Relaxed structures from a DFT study of the 180° domain wall on (21-30) in wurtzite Zn0.833Mg0.167O

They can include metastable forms and reference structures, such as a clean host or a free molecule. Learned potentials proposed many of the starting structures, and made any amorphous part.

The alloy with the wall at one place (Mg18O108Zn90), relaxed in r2SCAN+rVV10:
216
Lattice="10.3581 0 -0.0014 0 8.5501 0.0016 -0.0042 3.0481 28.7111" pbc="T T T"
O 2.875 0.236 0.399
O 8.001 0.231 0.389
Mg 4.867 0.258 0.394
Zn 10.036 0.258 0.4
Zn 2.283 2.039 0.755
O 0.25 2.066 0.753
O 5.442 2.069 0.752
Zn 7.473 2.06 0.753
O 2.827 5.744 1.471
O 8.031 5.74 1.461
Zn 10.056 5.735 1.485
Zn 4.857 5.765 1.479
O 0.258 7.581 1.804
Zn 2.238 7.568 1.788
O 5.477 7.583 1.79
Mg 7.438 7.558 1.796
O 2.865 2.693 2.502
Zn 4.843 2.686 2.496
O 8.04 2.688 2.511
Zn 10.014 2.702 2.497
O 0.299 4.518 2.872
Mg 2.26 4.517 2.855
O 5.435 4.525 2.871
Zn 7.417 4.523 2.856
O 2.862 8.183 3.56
Zn 4.837 8.178 3.556
O 8.038 8.178 3.556
Zn 10.011 8.202 3.582
O 0.275 1.478 3.916
Zn 2.252 1.463 3.907
O 5.45 1.465 3.918
Zn 7.428 1.455 3.927
O 2.838 5.127 4.625
Zn 4.811 5.131 4.646
O 8.05 5.12 4.626
Mg 10.013 5.134 4.608
O 0.268 6.959 4.972
Zn 2.245 6.972 4.978
O 5.449 6.961 4.975
Zn 7.428 6.954 4.969
O 2.855 2.081 5.676
Zn 4.827 2.081 5.678
O 8.035 2.088 5.681
Zn 10.013 2.081 5.679
O 0.243 3.925 6.033
Zn 2.22 3.906 6.036
O 5.456 3.909 6.039
Mg 7.417 3.915 6.035
O 2.865 7.578 6.74
Zn 4.841 7.576 6.741
O 8.04 7.564 6.738
Zn 10.021 7.575 6.737
Zn 7.43 0.848 7.078
O 0.271 0.86 7.092
Zn 2.245 0.86 7.088
O 5.453 0.859 7.087
O 2.842 4.521 7.799
Zn 4.817 4.519 7.795
O 8.056 4.519 7.787
Mg 10.023 4.522 7.801
Zn 2.234 6.362 8.145
O 5.446 6.35 8.154
Zn 7.425 6.348 8.164
O 0.262 6.351 8.156
O 8.041 1.466 8.845
O 2.867 1.469 8.85
Zn 4.842 1.467 8.852
Zn 10.018 1.475 8.859
O 0.271 3.306 9.205
Zn 2.243 3.294 9.216
O 5.449 3.302 9.206
Zn 7.427 3.303 9.199
O 2.843 6.961 9.92
Zn 4.82 6.957 9.921
O 8.058 6.957 9.923
Mg 10.024 6.981 9.907
Zn 7.423 8.79 10.249
O 0.276 8.8 10.261
Zn 2.247 8.806 10.26
O 5.446 8.792 10.261
O 2.861 3.91 10.974
Zn 4.833 3.919 10.969
O 8.037 3.91 10.965
Zn 10.015 3.897 10.971
O 0.251 5.747 11.316
Zn 2.223 5.732 11.33
O 5.463 5.742 11.325
Mg 7.428 5.734 11.319
O 2.868 9.405 12.028
Zn 4.842 9.401 12.035
O 8.037 9.4 12.02
Zn 10.013 9.422 12.014
O 0.278 2.69 12.386
Zn 2.247 2.682 12.38
O 5.448 2.689 12.382
Zn 7.425 2.679 12.371
Zn 10.014 6.342 13.105
O 2.859 6.356 13.089
Zn 4.834 6.365 13.091
O 8.034 6.351 13.075
O 0.218 8.19 13.434
Zn 2.25 8.18 13.406
O 5.476 8.177 13.412
Mg 7.475 8.178 13.428
O 2.824 3.311 14.139
Zn 4.861 3.329 14.127
O 8.051 3.304 14.12
Mg 10.046 3.32 14.129
O 0.242 5.131 14.504
Zn 2.273 5.133 14.49
O 5.438 5.136 14.49
Zn 7.471 5.117 14.472
Zn 0.288 8.814 15.309
O 2.319 8.789 15.271
Zn 5.481 8.809 15.273
O 7.517 8.8 15.28
Zn 2.883 2.048 15.649
O 4.912 2.071 15.637
O 10.109 2.084 15.641
Zn 8.072 2.06 15.651
O 7.537 5.748 16.339
Mg 0.3 5.756 16.354
O 2.297 5.751 16.355
Zn 5.501 5.756 16.351
Zn 2.933 7.564 16.658
O 4.905 7.58 16.674
Zn 8.104 7.595 16.695
O 10.08 7.578 16.699
Zn 0.33 2.693 17.403
O 2.308 2.696 17.393
Zn 5.51 2.7 17.388
O 7.485 2.691 17.396
Zn 2.929 4.527 17.733
O 4.902 4.531 17.742
O 10.081 4.525 17.748
Zn 8.106 4.516 17.754
O 2.339 8.19 18.441
Mg 5.505 8.196 18.432
Zn 0.364 8.193 18.458
O 7.468 8.181 18.461
Zn 2.935 10.032 18.804
O 4.907 10.023 18.8
Zn 8.103 10.006 18.802
O 10.078 10.015 18.808
Zn 0.343 5.134 19.512
O 2.317 5.134 19.505
Zn 5.521 5.136 19.513
O 7.496 5.144 19.512
Zn 2.949 6.959 19.852
O 4.925 6.979 19.852
Mg 8.114 6.972 19.86
O 10.079 6.969 19.856
Zn 0.331 10.634 20.57
O 2.306 10.637 20.562
Zn 5.511 10.635 20.567
O 7.491 10.623 20.57
Zn 2.929 3.917 20.916
O 4.903 3.919 20.925
Zn 8.098 3.907 20.912
O 10.075 3.915 20.917
Zn 0.361 7.576 21.614
O 2.335 7.577 21.62
Mg 5.501 7.576 21.625
O 7.469 7.574 21.61
Zn 2.938 9.423 21.965
O 4.912 9.407 21.981
Zn 8.106 9.396 21.988
O 10.082 9.404 21.975
Zn 0.33 4.529 22.679
O 2.303 4.526 22.676
Zn 5.513 4.534 22.7
O 7.491 4.529 22.678
Zn 2.928 6.347 23.047
O 4.902 6.366 23.038
Zn 8.1 6.371 23.027
O 10.077 6.363 23.024
Zn 0.351 10.028 23.73
O 2.327 10.019 23.738
Mg 5.507 10.026 23.74
O 7.475 10.019 23.745
Zn 2.928 3.311 24.081
O 4.9 3.303 24.093
Zn 8.109 3.299 24.079
O 10.08 3.303 24.086
Zn 0.339 6.96 24.789
O 2.31 6.965 24.802
Zn 5.506 6.985 24.806
O 7.487 6.976 24.794
Mg 2.917 8.792 25.142
Zn 8.13 8.804 25.148
O 10.102 8.803 25.149
O 4.883 8.816 25.151
O 7.48 3.916 25.84
Zn 0.33 3.913 25.856
O 2.304 3.912 25.85
Zn 5.498 3.921 25.867
Zn 2.917 5.738 26.22
Zn 8.09 5.744 26.203
O 10.066 5.742 26.197
O 4.896 5.755 26.218
Zn 0.353 9.427 26.923
O 2.329 9.397 26.91
Mg 5.512 9.404 26.915
O 7.476 9.401 26.912
Zn 2.899 11.229 27.233
Zn 8.065 11.234 27.226
O 10.091 11.241 27.248
O 4.933 11.23 27.256
Zn 0.295 6.367 27.944
O 2.321 6.364 27.967
Zn 5.469 6.4 27.977
O 7.505 6.372 27.955
Mg 2.879 8.182 28.333
O 4.874 8.207 28.312
Zn 8.09 8.179 28.307
O 10.127 8.195 28.322

The alloy with the wall at one place (Mg18O108Zn90), relaxed in r2SCAN+rVV10:
216
Lattice="10.3581 0 -0.001 0 8.5501 0.0019 -0.0032 3.0491 28.7105" pbc="T T T"
O 2.85 0.249 0.382
O 8.015 0.244 0.388
Zn 4.88 0.263 0.399
Zn 10.055 0.263 0.401
O 0.244 2.079 0.748
Zn 2.279 2.059 0.752
O 5.441 2.079 0.755
Zn 7.47 2.052 0.771
O 2.817 5.749 1.447
Zn 4.853 5.756 1.465
O 8.052 5.754 1.469
Mg 10.049 5.759 1.46
O 0.271 7.584 1.798
Zn 2.243 7.588 1.79
O 5.446 7.578 1.797
Zn 7.424 7.574 1.782
O 2.861 2.691 2.5
Zn 4.837 2.704 2.505
O 8.047 2.7 2.512
Zn 10.025 2.693 2.506
O 0.273 4.527 2.854
Zn 2.245 4.521 2.858
O 5.449 4.533 2.858
Zn 7.425 4.528 2.85
Zn 9.995 8.206 3.55
O 2.875 8.187 3.558
Mg 4.839 8.187 3.556
O 8.019 8.189 3.563
O 0.272 1.473 3.924
Zn 2.243 1.462 3.914
O 5.443 1.468 3.907
Zn 7.418 1.478 3.913
O 2.859 5.146 4.618
O 8.037 5.134 4.62
Zn 10.011 5.117 4.619
Zn 4.836 5.159 4.627
O 0.242 6.97 4.967
Zn 2.217 6.979 4.968
O 5.469 6.985 4.965
Mg 7.435 6.958 4.966
O 2.861 2.081 5.674
Zn 4.842 2.089 5.671
O 8.039 2.08 5.68
Zn 10.013 2.081 5.685
O 0.275 3.912 6.035
Zn 2.25 3.915 6.022
O 5.448 3.923 6.03
Zn 7.424 3.911 6.025
O 2.869 7.579 6.726
Mg 4.837 7.573 6.719
O 8.02 7.575 6.73
Zn 9.997 7.582 6.741
O 0.265 0.859 7.099
Zn 2.241 0.862 7.091
O 5.436 0.853 7.081
Zn 7.41 0.86 7.085
O 2.861 4.528 7.786
Zn 4.838 4.536 7.802
O 8.039 4.528 7.791
Zn 10.013 4.526 7.795
O 0.265 6.36 8.146
Zn 2.241 6.359 8.14
O 5.444 6.37 8.139
Zn 7.419 6.358 8.154
Mg 4.846 1.485 8.831
O 2.878 1.465 8.851
O 8.015 1.471 8.857
Zn 9.99 1.467 8.862
O 0.264 3.299 9.203
Zn 2.239 3.292 9.18
O 5.448 3.307 9.2
Zn 7.419 3.317 9.202
O 2.848 6.973 9.905
Zn 4.826 6.966 9.906
O 8.035 6.968 9.915
Zn 10.008 6.976 9.909
O 0.275 8.803 10.266
Mg 2.239 8.805 10.252
O 5.419 8.812 10.255
Zn 7.391 8.788 10.26
O 2.859 3.91 10.948
Zn 4.838 3.919 10.969
O 8.045 3.918 10.967
Zn 10.022 3.913 10.975
O 0.272 5.746 11.316
Zn 2.253 5.736 11.32
Zn 7.422 5.745 11.327
O 5.449 5.753 11.323
O 2.878 9.388 12.011
Mg 4.841 9.418 12.029
O 8.013 9.407 12.031
Zn 9.99 9.41 12.03
Zn 2.287 2.661 12.33
O 0.257 2.68 12.364
O 5.41 2.69 12.363
Zn 7.44 2.698 12.352
O 2.829 6.371 13.072
Zn 4.862 6.383 13.078
O 8.027 6.363 13.074
Zn 10.056 6.387 13.065
O 0.277 8.197 13.422
Mg 2.272 8.193 13.427
O 5.405 8.205 13.441
Zn 7.441 8.165 13.435
Zn 0.328 3.303 14.227
O 2.36 3.281 14.203
Mg 5.471 3.319 14.211
O 7.466 3.291 14.228
Zn 2.879 5.111 14.578
O 4.912 5.128 14.579
Zn 8.066 5.093 14.574
O 10.097 5.114 14.566
Zn 0.314 8.814 15.294
O 2.343 8.786 15.287
Zn 5.486 8.795 15.319
O 7.512 8.806 15.284
Zn 2.933 2.056 15.623
O 4.913 2.086 15.619
Mg 8.103 2.077 15.605
O 10.064 2.086 15.62
Zn 0.332 5.739 16.315
O 2.307 5.75 16.329
O 7.493 5.74 16.327
Zn 5.517 5.753 16.32
Mg 2.921 7.574 16.69
O 4.882 7.57 16.7
Zn 8.114 7.571 16.659
O 10.095 7.577 16.683
Zn 0.341 2.697 17.393
O 2.313 2.684 17.387
Zn 5.516 2.692 17.394
O 7.492 2.684 17.369
Zn 2.921 4.516 17.734
O 4.897 4.525 17.735
Zn 8.098 4.51 17.746
O 10.077 4.526 17.739
O 2.291 8.178 18.443
Zn 5.543 8.191 18.443
O 7.515 8.178 18.442
Mg 0.327 8.181 18.454
Zn 2.921 10.003 18.802
O 4.899 10.014 18.797
Zn 8.104 10.028 18.787
O 10.082 10.014 18.792
O 2.312 5.144 19.498
Zn 5.511 5.123 19.499
O 7.485 5.132 19.501
Zn 0.334 5.152 19.504
Zn 2.944 6.98 19.86
O 4.921 6.969 19.86
Mg 8.094 6.953 19.853
O 10.057 6.976 19.856
Zn 0.325 10.633 20.563
O 2.307 10.626 20.562
Zn 5.512 10.627 20.561
O 7.487 10.623 20.557
Zn 2.915 3.912 20.906
O 4.891 3.907 20.909
Zn 8.104 3.904 20.902
O 10.079 3.919 20.912
Mg 0.325 7.569 21.611
O 2.292 7.577 21.616
Zn 5.533 7.581 21.631
O 7.507 7.573 21.615
Zn 2.928 9.404 21.977
O 4.901 9.408 21.976
Zn 8.115 9.414 21.974
O 10.092 9.402 21.977
Zn 0.327 4.529 22.688
O 2.305 4.524 22.672
Zn 5.51 4.523 22.667
O 7.483 4.521 22.664
Zn 8.103 6.348 23.039
Zn 2.923 6.358 23.021
O 4.896 6.354 23.026
O 10.079 6.363 23.026
Mg 0.328 10.021 23.739
O 2.294 10.018 23.735
Zn 5.532 10.027 23.732
O 7.508 10.012 23.747
Zn 2.927 3.296 24.074
O 4.899 3.303 24.08
Zn 8.102 3.312 24.077
O 10.077 3.296 24.083
Zn 0.331 6.97 24.797
O 2.311 6.968 24.789
Zn 5.511 6.958 24.788
O 7.482 6.961 24.793
Zn 2.941 8.799 25.132
O 4.916 8.799 25.145
O 10.057 8.802 25.136
Mg 8.093 8.778 25.156
Zn 0.328 3.916 25.849
O 2.307 3.914 25.841
Zn 5.513 3.919 25.842
O 7.483 3.904 25.847
Zn 2.922 5.744 26.206
O 4.894 5.745 26.208
Zn 8.1 5.729 26.189
O 10.074 5.744 26.202
Zn 0.323 9.411 26.913
O 2.305 9.412 26.896
Zn 5.517 9.408 26.926
O 7.491 9.41 26.907
Zn 2.899 11.234 27.227
O 4.935 11.242 27.248
Mg 8.067 11.237 27.249
O 10.064 11.24 27.238
Mg 0.293 6.381 27.95
O 2.287 6.368 27.942
Zn 5.494 6.382 27.95
O 7.531 6.362 27.959
Zn 2.877 8.174 28.293
O 4.904 8.186 28.315
Zn 8.07 8.191 28.309
O 10.107 8.195 28.322

The alloy with the wall at one place (Mg18O108Zn90), relaxed in r2SCAN+rVV10:
216
Lattice="10.3581 0 0 0 8.5501 0 -0.0061 3.0557 28.7098" pbc="T T T"
O 2.851 0.249 0.382
O 8.016 0.244 0.388
Zn 4.881 0.263 0.398
Zn 10.055 0.263 0.402
O 0.245 2.079 0.748
Zn 2.28 2.059 0.751
O 5.442 2.079 0.755
Zn 7.471 2.053 0.772
O 2.818 5.749 1.449
Zn 4.855 5.756 1.467
O 8.053 5.754 1.472
Mg 10.05 5.759 1.463
O 0.272 7.584 1.797
Zn 2.245 7.588 1.79
O 5.447 7.578 1.796
Zn 7.425 7.575 1.782
O 2.863 2.692 2.5
Zn 4.838 2.704 2.504
O 8.049 2.7 2.512
Zn 10.027 2.694 2.506
O 0.275 4.527 2.856
Zn 2.247 4.521 2.861
O 5.45 4.533 2.86
Zn 7.426 4.528 2.853
Zn 9.996 8.207 3.55
O 2.877 8.188 3.558
Mg 4.841 8.188 3.555
O 8.021 8.19 3.563
O 0.274 1.473 3.922
Zn 2.245 1.463 3.913
O 5.445 1.468 3.907
Zn 7.42 1.479 3.913
O 2.861 5.145 4.621
O 8.039 5.133 4.623
Zn 10.013 5.116 4.622
Zn 4.838 5.158 4.63
O 0.244 6.97 4.964
Zn 2.219 6.979 4.965
O 5.471 6.985 4.963
Mg 7.436 6.958 4.965
O 2.863 2.083 5.673
Zn 4.844 2.091 5.67
O 8.041 2.081 5.679
Zn 10.015 2.083 5.684
O 0.277 3.913 6.04
Zn 2.252 3.916 6.027
O 5.45 3.923 6.034
Zn 7.427 3.912 6.03
O 2.872 7.579 6.723
Mg 4.839 7.573 6.717
O 8.023 7.575 6.728
Zn 9.999 7.581 6.739
O 0.269 0.858 7.093
Zn 2.244 0.862 7.088
O 5.438 0.854 7.079
Zn 7.412 0.86 7.083
O 2.863 4.527 7.792
Zn 4.842 4.534 7.81
O 8.041 4.527 7.798
Zn 10.016 4.527 7.802
O 0.268 6.363 8.143
Zn 2.243 6.359 8.133
O 5.446 6.371 8.137
Zn 7.419 6.358 8.148
O 2.879 1.462 8.848
Mg 4.846 1.485 8.828
O 8.019 1.47 8.854
Zn 9.992 1.472 8.85
O 0.268 3.297 9.208
Zn 2.243 3.288 9.185
O 5.45 3.304 9.207
Zn 7.419 3.312 9.207
O 2.853 6.979 9.9
Zn 4.833 6.966 9.909
O 8.041 6.973 9.908
Zn 10.014 6.976 9.912
O 5.427 8.812 10.249
O 0.281 8.806 10.258
Mg 2.243 8.807 10.257
Zn 7.398 8.791 10.264
O 2.864 3.906 10.955
Zn 4.845 3.924 10.981
O 8.049 3.91 10.974
Zn 10.027 3.917 10.982
O 0.25 5.745 11.298
Zn 2.284 5.731 11.283
Zn 7.459 5.738 11.293
O 5.433 5.753 11.312
O 2.876 9.407 11.994
Mg 4.877 9.431 12.012
O 7.989 9.416 12.024
Zn 10.021 9.443 11.99
Zn 2.296 2.662 12.35
O 0.264 2.69 12.379
O 5.416 2.697 12.38
Zn 7.446 2.7 12.375
O 2.326 6.356 13.148
O 7.508 6.346 13.16
Zn 0.299 6.354 13.163
Zn 5.474 6.378 13.182
Zn 8.083 8.149 13.535
Mg 2.887 8.174 13.512
O 4.889 8.184 13.523
O 10.117 8.186 13.507
Zn 0.335 3.297 14.25
O 2.365 3.288 14.22
Mg 5.473 3.32 14.228
O 7.469 3.297 14.246
Zn 2.915 5.134 14.548
Zn 8.1 5.11 14.549
O 4.894 5.14 14.569
O 10.077 5.122 14.558
Zn 0.351 8.81 15.266
O 2.322 8.783 15.274
Zn 5.521 8.779 15.271
O 7.497 8.801 15.271
Zn 2.938 2.06 15.633
O 4.917 2.073 15.623
Mg 8.101 2.079 15.617
O 10.063 2.081 15.63
Zn 0.339 5.741 16.322
O 2.312 5.75 16.323
O 7.495 5.739 16.324
Zn 5.52 5.755 16.33
Mg 2.92 7.575 16.696
O 4.884 7.575 16.691
Zn 8.119 7.567 16.667
O 10.098 7.58 16.681
Zn 0.34 2.692 17.399
O 2.312 2.68 17.392
Zn 5.514 2.683 17.396
O 7.49 2.681 17.378
Zn 2.919 4.517 17.727
O 4.896 4.519 17.732
Zn 8.096 4.511 17.741
O 10.076 4.525 17.737
O 2.29 8.179 18.445
Zn 5.54 8.19 18.434
O 7.514 8.18 18.441
Mg 0.324 8.182 18.452
Zn 2.921 10.003 18.81
O 4.898 10.011 18.804
Zn 8.104 10.028 18.796
O 10.081 10.013 18.801
O 2.312 5.142 19.495
Zn 5.51 5.121 19.497
O 7.484 5.13 19.5
Zn 0.333 5.152 19.503
Zn 2.944 6.978 19.859
O 4.921 6.968 19.857
Mg 8.092 6.952 19.853
O 10.055 6.976 19.856
Zn 0.324 10.633 20.568
O 2.305 10.627 20.568
Zn 5.511 10.626 20.565
O 7.486 10.623 20.564
Zn 2.914 3.913 20.905
O 4.89 3.907 20.909
Zn 8.103 3.906 20.902
O 10.078 3.92 20.913
Mg 0.324 7.568 21.61
O 2.292 7.576 21.615
Zn 5.531 7.58 21.628
O 7.506 7.573 21.614
Zn 2.928 9.403 21.98
O 4.901 9.406 21.979
Zn 8.115 9.412 21.978
O 10.091 9.4 21.981
Zn 0.326 4.529 22.689
O 2.305 4.524 22.673
Zn 5.509 4.523 22.667
O 7.483 4.521 22.665
Zn 8.102 6.348 23.039
Zn 2.922 6.358 23.022
O 4.896 6.354 23.025
O 10.079 6.363 23.028
Mg 0.327 10.021 23.742
O 2.293 10.018 23.738
Zn 5.532 10.026 23.734
O 7.507 10.011 23.75
Zn 2.927 3.296 24.074
O 4.898 3.303 24.08
Zn 8.102 3.312 24.077
O 10.077 3.296 24.084
Zn 0.331 6.97 24.797
O 2.311 6.968 24.789
Zn 5.511 6.958 24.788
O 7.481 6.961 24.793
Zn 2.941 8.799 25.135
O 4.915 8.799 25.147
O 10.057 8.802 25.14
Mg 8.093 8.777 25.159
Zn 0.328 3.916 25.849
O 2.307 3.914 25.841
Zn 5.513 3.919 25.842
O 7.483 3.905 25.847
Zn 2.922 5.744 26.207
O 4.894 5.745 26.208
Zn 8.1 5.729 26.189
O 10.074 5.744 26.204
Zn 0.323 9.411 26.915
O 2.305 9.412 26.898
Zn 5.517 9.407 26.928
O 7.491 9.41 26.91
Zn 2.899 11.234 27.227
O 4.936 11.242 27.248
Mg 8.067 11.237 27.249
O 10.064 11.24 27.239
Mg 0.293 6.381 27.95
O 2.288 6.368 27.942
Zn 5.494 6.382 27.95
O 7.531 6.362 27.959
Zn 2.878 8.174 28.295
O 4.905 8.186 28.317
Zn 8.071 8.191 28.311
O 10.107 8.194 28.324

The alloy with the wall at one place (Mg18O108Zn90), relaxed in r2SCAN+rVV10:
216
Lattice="10.3581 0 0 0 8.5501 0 -0.0061 3.0557 28.7098" pbc="T T T"
O 2.853 0.248 0.385
O 8.018 0.243 0.391
Zn 4.883 0.262 0.401
Zn 10.058 0.262 0.405
O 0.247 2.079 0.749
Zn 2.282 2.058 0.753
O 5.444 2.078 0.756
Zn 7.473 2.052 0.772
O 2.82 5.748 1.451
Zn 4.856 5.755 1.468
O 8.055 5.754 1.472
Mg 10.052 5.758 1.464
O 0.274 7.583 1.801
Zn 2.247 7.587 1.794
O 5.449 7.577 1.8
Zn 7.427 7.574 1.784
O 2.864 2.691 2.502
Zn 4.839 2.703 2.505
O 8.051 2.7 2.512
Zn 10.028 2.693 2.507
O 0.277 4.526 2.857
Zn 2.248 4.521 2.862
O 5.452 4.532 2.861
Zn 7.428 4.528 2.853
O 2.878 8.187 3.562
Mg 4.842 8.186 3.559
O 8.023 8.188 3.566
Zn 9.998 8.206 3.554
O 0.275 1.473 3.924
Zn 2.246 1.462 3.915
O 5.447 1.467 3.908
Zn 7.421 1.478 3.913
O 2.863 5.145 4.623
O 8.041 5.133 4.623
Zn 10.015 5.116 4.623
Zn 4.839 5.158 4.63
O 0.246 6.97 4.97
Zn 2.22 6.978 4.971
O 5.473 6.984 4.968
Mg 7.438 6.957 4.968
O 2.864 2.083 5.675
Zn 4.845 2.09 5.671
O 8.043 2.081 5.679
Zn 10.017 2.082 5.686
O 0.279 3.912 6.04
Zn 2.254 3.916 6.03
O 5.451 3.923 6.035
Zn 7.428 3.911 6.027
O 2.873 7.578 6.731
Mg 4.841 7.572 6.722
O 8.025 7.574 6.732
Zn 10.001 7.58 6.745
O 0.269 0.859 7.097
Zn 2.245 0.862 7.09
O 5.44 0.853 7.079
Zn 7.414 0.86 7.082
O 2.865 4.528 7.795
Zn 4.842 4.536 7.807
O 8.043 4.529 7.792
Zn 10.018 4.527 7.8
Zn 2.245 6.361 8.146
O 5.448 6.37 8.145
O 0.27 6.36 8.152
Zn 7.424 6.358 8.157
O 2.883 1.467 8.849
Mg 4.849 1.485 8.827
O 8.02 1.474 8.852
Zn 9.994 1.468 8.858
O 0.271 3.298 9.206
Zn 2.247 3.293 9.193
O 5.451 3.306 9.206
Zn 7.424 3.318 9.205
O 2.852 6.978 9.914
Zn 4.832 6.965 9.915
O 8.04 6.969 9.918
Zn 10.015 6.974 9.919
O 0.281 8.806 10.262
Mg 2.245 8.814 10.254
O 5.423 8.816 10.251
Zn 7.396 8.792 10.253
O 2.858 3.902 10.965
Zn 4.838 3.919 10.97
O 8.049 3.917 10.966
Zn 10.024 3.916 10.971
O 0.275 5.746 11.324
Zn 2.255 5.733 11.316
Zn 7.42 5.742 11.321
O 5.448 5.751 11.332
O 2.881 9.398 12.013
Mg 4.845 9.418 12.021
O 8.019 9.409 12.02
Zn 9.994 9.402 12.025
O 0.272 2.683 12.383
Zn 2.252 2.67 12.385
O 5.442 2.692 12.382
Zn 7.413 2.703 12.372
O 2.856 6.355 13.088
Zn 4.835 6.36 13.113
O 8.051 6.358 13.082
Zn 10.026 6.369 13.095
O 0.285 8.19 13.411
Mg 2.281 8.191 13.417
O 5.402 8.198 13.428
Zn 7.437 8.172 13.415
O 2.884 3.306 14.126
Mg 4.878 3.337 14.133
O 7.988 3.302 14.138
Zn 10.029 3.321 14.121
O 0.246 5.127 14.486
Zn 2.28 5.107 14.477
O 5.443 5.145 14.503
Zn 7.47 5.134 14.481
Zn 0.313 8.817 15.276
O 2.348 8.79 15.276
Zn 5.485 8.789 15.304
O 7.511 8.788 15.272
Zn 2.915 2.047 15.643
O 4.962 2.078 15.63
Mg 8.067 2.052 15.64
O 10.06 2.066 15.642
O 2.327 5.75 16.336
Zn 0.297 5.742 16.351
O 7.523 5.739 16.352
Zn 5.496 5.758 16.366
Mg 2.92 7.571 16.681
O 4.881 7.574 16.698
Zn 8.119 7.566 16.655
O 10.101 7.582 16.679
Zn 0.341 2.691 17.386
O 2.316 2.683 17.386
Zn 5.515 2.69 17.4
O 7.489 2.683 17.389
Zn 2.914 4.521 17.728
O 4.893 4.52 17.746
Zn 8.1 4.506 17.752
O 10.08 4.518 17.75
O 2.295 8.178 18.438
Zn 5.547 8.195 18.443
O 7.519 8.181 18.44
Mg 0.33 8.185 18.452
Zn 2.923 10.001 18.808
O 4.898 10.013 18.806
Zn 8.111 10.026 18.802
O 10.088 10.015 18.8
O 2.315 5.141 19.502
Zn 5.514 5.122 19.51
O 7.487 5.13 19.51
Zn 0.339 5.151 19.514
Zn 2.946 6.98 19.855
O 4.924 6.97 19.858
Mg 8.096 6.953 19.852
O 10.06 6.977 19.854
Zn 0.327 10.633 20.569
O 2.309 10.626 20.566
Zn 5.514 10.626 20.568
O 7.488 10.623 20.567
Zn 2.917 3.912 20.91
O 4.893 3.906 20.916
Zn 8.105 3.904 20.91
O 10.081 3.918 20.919
Mg 0.327 7.569 21.61
O 2.295 7.576 21.614
Zn 5.535 7.58 21.631
O 7.51 7.572 21.615
Zn 2.931 9.402 21.98
O 4.903 9.406 21.982
Zn 8.118 9.412 21.98
O 10.094 9.4 21.982
Zn 0.329 4.529 22.695
O 2.308 4.523 22.676
Zn 5.512 4.522 22.673
O 7.485 4.521 22.671
Zn 8.105 6.348 23.04
Zn 2.925 6.358 23.021
O 4.898 6.354 23.027
O 10.082 6.364 23.028
Mg 0.33 10.02 23.743
O 2.296 10.017 23.738
Zn 5.534 10.026 23.737
O 7.51 10.011 23.752
Zn 2.929 3.294 24.078
O 4.9 3.302 24.084
Zn 8.105 3.311 24.082
O 10.08 3.295 24.088
Zn 0.333 6.969 24.799
O 2.313 6.967 24.79
Zn 5.513 6.957 24.789
O 7.484 6.961 24.794
Zn 2.943 8.798 25.136
O 4.917 8.798 25.149
O 10.06 8.801 25.141
Mg 8.095 8.777 25.161
O 2.309 3.913 25.844
Zn 5.515 3.918 25.846
Zn 0.33 3.915 25.853
O 7.485 3.904 25.851
Zn 2.924 5.744 26.207
O 4.896 5.745 26.209
Zn 8.102 5.729 26.191
O 10.076 5.743 26.205
Zn 0.325 9.41 26.916
O 2.307 9.411 26.9
Zn 5.519 9.407 26.929
O 7.493 9.409 26.912
Zn 2.901 11.233 27.23
O 10.067 11.239 27.243
O 4.937 11.241 27.251
Mg 8.069 11.236 27.252
O 2.29 6.367 27.943
Mg 0.296 6.38 27.951
Zn 5.496 6.382 27.951
O 7.533 6.362 27.961
Zn 2.88 8.173 28.296
O 4.906 8.185 28.319
Zn 8.073 8.191 28.312
O 10.109 8.194 28.326
